Relaxed structures: P-3m1 Mg3Sb2(0001) on P-3m1 Sm2O2Se(01-11)

7 cells of Mg3Sb2(0001) on 4 of Sm2O2Se(01-11), with [1-100] along [2-1-10]; the film is strained by −0.5% and −3.2% in the plane and +1.2% along its normal. The learned potential PET-MAD placed the film on the substrate, for up to three pairs of terminations. DFT then relaxed up to 6 Å on each side of the interface, with the rest of the substrate held and the rest of the film rigid, and the same atoms of each slab alone.

The interface (84 Mg, 48 O, 56 Sb, 24 Se and 48 Sm atoms), relaxed in r2SCAN+rVV10:
260
Lattice="7.8536 0 0 3.9268 15.439 0 0 0 60.48" pbc="T T F"
O 3.926 3.087 7.709
O 7.852 3.087 7.709
O 5.889 10.806 7.709
O 9.816 10.806 7.709
Se 1.964 7.395 8.128
Se 5.89 7.395 8.128
Se 3.927 15.115 8.128
Se 7.854 15.115 8.128
Sm 1.962 2.127 8.231
Sm 5.889 2.127 8.231
Sm 3.925 9.847 8.231
Sm 7.852 9.847 8.231
Sm 3.926 5.106 8.587
Sm 7.852 5.106 8.587
Sm 5.889 12.826 8.587
Sm 9.816 12.826 8.587
O 1.963 4.166 9.282
O 5.89 4.166 9.282
O 3.926 11.886 9.282
O 7.853 11.886 9.282
O 1.965 1.567 10.4
O 5.892 1.567 10.4
O 3.928 9.287 10.4
O 7.855 9.287 10.4
Sm 3.926 0.562 11.07
Sm 7.853 0.562 11.07
Sm 5.89 8.282 11.07
Sm 9.817 8.282 11.07
Se 3.925 5.965 11.286
Se 7.852 5.965 11.286
Se 5.889 13.685 11.286
Se 9.816 13.685 11.286
Sm 1.965 3.622 11.427
Sm 5.892 3.622 11.427
Sm 3.928 11.341 11.427
Sm 7.855 11.341 11.427
O 3.929 2.641 12.102
O 7.855 2.641 12.102
O 5.892 10.36 12.102
O 9.819 10.36 12.102
O 3.927 0.104 13.295
O 7.854 0.104 13.295
O 5.89 7.823 13.295
O 9.817 7.823 13.295
Sm 3.927 6.793 14.052
Sm 7.854 6.793 14.052
Sm 5.89 14.512 14.052
Sm 9.817 14.512 14.052
Se 1.963 4.494 14.187
Se 5.89 4.494 14.187
Se 3.927 12.214 14.187
Se 7.854 12.214 14.187
Sm 3.927 2.196 14.322
Sm 7.854 2.196 14.322
Sm 5.89 9.915 14.322
Sm 9.817 9.915 14.322
O 1.963 1.165 15.079
O 5.89 1.165 15.079
O 3.927 8.885 15.079
O 7.854 8.885 15.079
O 3.927 6.325 16.348
O 7.854 6.325 16.348
O 5.89 14.045 16.348
O 9.817 14.045 16.348
Sm 1.963 5.295 17.105
Sm 5.89 5.295 17.105
Sm 3.927 13.014 17.105
Sm 7.854 13.014 17.105
Se 3.927 2.996 17.24
Se 7.854 2.996 17.24
Se 5.89 10.716 17.24
Se 9.817 10.716 17.24
Sm 1.963 0.698 17.375
Sm 5.89 0.698 17.375
Sm 3.927 8.417 17.375
Sm 7.854 8.417 17.375
O 1.963 7.387 18.132
O 5.89 7.387 18.132
O 3.927 15.106 18.132
O 7.854 15.106 18.132
O 1.943 4.835 19.383
O 5.859 4.835 19.392
O 3.945 12.54 19.381
O 7.887 12.546 19.395
Sm 3.896 3.806 20.141
Sm 7.835 3.799 20.12
Sm 5.921 11.517 20.118
Sm 9.836 11.517 20.152
Se 1.959 1.49 20.268
Se 5.897 1.509 20.284
Se 3.93 9.224 20.313
Se 7.849 9.223 20.333
Sm 1.933 6.924 20.429
Sm 5.854 6.904 20.446
Sm 3.946 14.637 20.397
Sm 7.899 14.656 20.438
O 5.916 13.619 21.133
O 3.872 5.901 21.176
O 7.827 5.902 21.151
O 9.873 13.602 21.17
O 7.861 3.266 22.34
O 3.797 3.281 22.383
O 5.961 11.07 22.391
O 9.879 11.054 22.46
Sm 1.919 2.269 23.133
Sm 5.886 2.35 23.163
Sm 3.964 10 23.182
Sm 7.857 10.17 23.237
Se 4.022 0.051 23.327
Se 3.985 15.415 23.34
Sm 7.75 5.393 23.421
Se 5.834 7.75 23.43
Se 9.729 7.77 23.424
Sm 5.979 13.197 23.369
Sm 3.802 5.316 23.477
Sm 9.986 13.143 23.465
O 5.805 4.467 23.748
O 1.798 4.316 24.149
O 7.962 12.339 24.097
O 4.126 12.033 24.18
Mg 5.303 7.234 25.949
Mg 9.035 8.315 25.912
Mg 4.21 15.337 25.957
Mg 1.368 4.262 26.086
Mg 4.516 11.532 26.098
Mg 8.036 12.881 26.054
Sb 7.167 2.364 26.515
Sb 7.145 10.38 26.663
Sb 3.876 4.841 26.888
Sb 6.791 15.231 26.94
Sb 7.624 6.336 27.026
Sb 3.545 9.075 26.954
Sb 10.571 13.343 27.029
Mg 4.44 2.14 27.151
Mg 9.642 10.897 28.406
Mg 1.34 1.87 28.509
Mg 6.182 4.456 28.614
Mg 2.233 6.602 28.587
Mg 6.034 8.741 28.759
Mg 6.039 13.24 28.933
Mg 9.964 15.253 28.962
Sb 4.729 2.095 30.241
Sb 8.679 4.273 30.32
Sb 8.662 8.72 30.342
Sb 4.736 10.965 30.323
Sb 4.73 6.529 30.375
Sb 8.624 13.105 30.392
Sb 4.685 15.324 30.438
Mg 7.308 2.104 31.385
Mg 3.381 4.31 31.385
Mg 7.308 6.515 31.385
Mg 3.381 8.721 31.385
Mg 7.308 10.927 31.385
Mg 3.381 13.132 31.385
Mg 7.308 15.338 31.385
Mg 4.727 2.101 33.285
Mg 8.653 4.307 33.285
Mg 4.727 6.512 33.285
Mg 8.653 8.718 33.285
Mg 4.727 10.924 33.285
Mg 8.653 13.129 33.285
Mg 4.727 15.335 33.285
Sb 7.314 2.103 34.325
Sb 3.387 4.309 34.325
Sb 7.314 6.514 34.325
Sb 3.387 8.72 34.325
Sb 7.314 10.926 34.325
Sb 3.387 13.131 34.325
Sb 7.314 15.337 34.325
Mg 2.092 2.103 35.982
Mg 6.018 4.309 35.982
Mg 2.092 6.514 35.982
Mg 6.018 8.72 35.982
Mg 9.945 10.926 35.982
Mg 6.018 13.131 35.982
Mg 9.945 15.337 35.982
Sb 4.721 2.104 37.635
Sb 8.647 4.309 37.635
Sb 4.721 6.515 37.635
Sb 8.647 8.72 37.635
Sb 4.721 10.926 37.635
Sb 8.647 13.132 37.635
Sb 4.721 15.337 37.635
Mg 7.308 2.104 38.675
Mg 3.381 4.31 38.675
Mg 7.308 6.515 38.675
Mg 3.381 8.721 38.675
Mg 7.308 10.927 38.675
Mg 3.381 13.132 38.675
Mg 7.308 15.338 38.675
Mg 4.727 2.101 40.576
Mg 8.653 4.307 40.576
Mg 4.727 6.512 40.576
Mg 8.653 8.718 40.576
Mg 4.727 10.924 40.576
Mg 8.653 13.129 40.576
Mg 4.727 15.335 40.576
Sb 7.314 2.103 41.616
Sb 3.387 4.309 41.616
Sb 7.314 6.514 41.616
Sb 3.387 8.72 41.616
Sb 7.314 10.926 41.616
Sb 3.387 13.131 41.616
Sb 7.314 15.337 41.616
Mg 2.092 2.103 43.272
Mg 6.018 4.309 43.272
Mg 2.092 6.514 43.272
Mg 6.018 8.72 43.272
Mg 9.945 10.926 43.272
Mg 6.018 13.131 43.272
Mg 9.945 15.337 43.272
Sb 4.721 2.104 44.925
Sb 8.647 4.309 44.925
Sb 4.721 6.515 44.925
Sb 8.647 8.72 44.925
Sb 4.721 10.926 44.925
Sb 8.647 13.132 44.925
Sb 4.721 15.337 44.925
Mg 7.308 2.104 45.966
Mg 3.381 4.31 45.966
Mg 7.308 6.515 45.966
Mg 3.381 8.721 45.966
Mg 7.308 10.927 45.966
Mg 3.381 13.132 45.966
Mg 7.308 15.338 45.966
Mg 4.727 2.101 47.866
Mg 8.653 4.307 47.866
Mg 4.727 6.512 47.866
Mg 8.653 8.718 47.866
Mg 4.727 10.924 47.866
Mg 8.653 13.129 47.866
Mg 4.727 15.335 47.866
Sb 7.315 2.102 48.908
Sb 3.389 4.308 48.908
Sb 7.315 6.513 48.908
Sb 3.389 8.719 48.908
Sb 7.315 10.924 48.908
Sb 3.389 13.13 48.908
Sb 7.315 15.335 48.908
Mg 2.11 2.101 50.513
Mg 6.037 4.306 50.513
Mg 2.11 6.512 50.513
Mg 6.037 8.717 50.513
Mg 9.964 10.923 50.513
Mg 6.037 13.129 50.513
Mg 9.964 15.334 50.513
Sb 4.78 2.107 52.245
Sb 8.707 4.312 52.245
Sb 4.78 6.518 52.245
Sb 8.707 8.723 52.245
Sb 4.78 10.929 52.245
Sb 8.707 13.134 52.245
Sb 4.78 15.34 52.245
Mg 7.363 2.108 53.055
Mg 3.436 4.313 53.055
Mg 7.363 6.519 53.055
Mg 3.436 8.724 53.055
Mg 7.363 10.93 53.055
Mg 3.436 13.135 53.055
Mg 7.363 15.341 53.055

The strained slab of P-3m1 Mg3Sb2(0001) alone (84 Mg and 56 Sb atoms), relaxed in r2SCAN+rVV10:
140
Lattice="7.8536 0 0 3.9268 15.439 0 0 0 40.32" pbc="T T F"
Mg 4.658 2.125 6.736
Mg 8.583 4.332 6.72
Mg 4.658 6.536 6.728
Mg 8.584 8.742 6.733
Mg 4.657 10.949 6.725
Mg 8.584 13.153 6.726
Mg 4.657 15.358 6.727
Sb 7.245 2.126 7.507
Sb 3.313 4.332 7.505
Sb 7.243 6.535 7.506
Sb 3.318 8.742 7.506
Sb 7.241 10.948 7.506
Sb 11.168 13.153 7.506
Sb 7.242 15.357 7.505
Mg 2.088 2.124 9.245
Mg 6.023 4.33 9.25
Mg 2.092 6.533 9.247
Mg 6.016 8.741 9.246
Mg 9.949 10.946 9.249
Mg 6.022 13.151 9.248
Mg 9.946 15.355 9.249
Sb 4.731 2.123 10.891
Sb 8.658 4.328 10.892
Sb 4.731 6.534 10.891
Sb 8.657 8.739 10.891
Sb 4.731 10.945 10.892
Sb 8.658 13.15 10.892
Sb 4.731 15.356 10.892
Mg 7.319 2.123 11.927
Mg 3.393 4.328 11.927
Mg 7.319 6.534 11.927
Mg 3.393 8.739 11.927
Mg 7.319 10.945 11.927
Mg 3.393 13.151 11.927
Mg 7.319 15.356 11.927
Mg 4.738 2.12 13.828
Mg 8.665 4.325 13.828
Mg 4.738 6.531 13.828
Mg 8.665 8.737 13.828
Mg 4.738 10.942 13.828
Mg 8.665 13.148 13.828
Mg 4.738 15.353 13.828
Sb 7.325 2.122 14.868
Sb 3.399 4.327 14.868
Sb 7.325 6.533 14.868
Sb 3.399 8.739 14.868
Sb 7.325 10.944 14.868
Sb 3.399 13.15 14.868
Sb 7.325 15.355 14.868
Mg 2.103 2.122 16.525
Mg 6.03 4.327 16.525
Mg 2.103 6.533 16.525
Mg 6.03 8.739 16.525
Mg 9.957 10.944 16.525
Mg 6.03 13.15 16.525
Mg 9.957 15.355 16.525
Sb 4.732 2.122 18.177
Sb 8.659 4.328 18.177
Sb 4.732 6.534 18.177
Sb 8.659 8.739 18.177
Sb 4.732 10.945 18.177
Sb 8.659 13.15 18.177
Sb 4.732 15.356 18.177
Mg 7.319 2.123 19.218
Mg 3.393 4.328 19.218
Mg 7.319 6.534 19.218
Mg 3.393 8.739 19.218
Mg 7.319 10.945 19.218
Mg 3.393 13.151 19.218
Mg 7.319 15.356 19.218
Mg 4.738 2.12 21.119
Mg 8.665 4.325 21.119
Mg 4.738 6.531 21.119
Mg 8.665 8.737 21.119
Mg 4.738 10.942 21.119
Mg 8.665 13.148 21.119
Mg 4.738 15.353 21.119
Sb 7.325 2.122 22.159
Sb 3.399 4.327 22.159
Sb 7.325 6.533 22.159
Sb 3.399 8.739 22.159
Sb 7.325 10.944 22.159
Sb 3.399 13.15 22.159
Sb 7.325 15.355 22.159
Mg 2.103 2.122 23.815
Mg 6.03 4.327 23.815
Mg 2.103 6.533 23.815
Mg 6.03 8.739 23.815
Mg 9.957 10.944 23.815
Mg 6.03 13.15 23.815
Mg 9.957 15.355 23.815
Sb 4.732 2.122 25.468
Sb 8.659 4.328 25.468
Sb 4.732 6.534 25.468
Sb 8.659 8.739 25.468
Sb 4.732 10.945 25.468
Sb 8.659 13.15 25.468
Sb 4.732 15.356 25.468
Mg 7.319 2.123 26.509
Mg 3.393 4.328 26.509
Mg 7.319 6.534 26.509
Mg 3.393 8.739 26.509
Mg 7.319 10.945 26.509
Mg 3.393 13.151 26.509
Mg 7.319 15.356 26.509
Mg 4.738 2.12 28.409
Mg 8.665 4.325 28.409
Mg 4.738 6.531 28.409
Mg 8.665 8.737 28.409
Mg 4.738 10.942 28.409
Mg 8.665 13.148 28.409
Mg 4.738 15.353 28.409
Sb 7.327 2.121 29.451
Sb 3.4 4.326 29.451
Sb 7.327 6.532 29.451
Sb 3.4 8.737 29.451
Sb 7.327 10.943 29.451
Sb 3.4 13.149 29.451
Sb 7.327 15.354 29.451
Mg 2.122 2.119 31.056
Mg 6.049 4.325 31.056
Mg 2.122 6.531 31.056
Mg 6.049 8.736 31.056
Mg 9.975 10.942 31.056
Mg 6.049 13.147 31.056
Mg 9.975 15.353 31.056
Sb 4.791 2.125 32.788
Sb 8.718 4.331 32.788
Sb 4.791 6.536 32.788
Sb 8.718 8.742 32.788
Sb 4.791 10.947 32.788
Sb 8.718 13.153 32.788
Sb 4.791 15.359 32.788
Mg 7.375 2.126 33.598
Mg 3.448 4.332 33.598
Mg 7.375 6.537 33.598
Mg 3.448 8.743 33.598
Mg 7.375 10.948 33.598
Mg 3.448 13.154 33.598
Mg 7.375 15.36 33.598
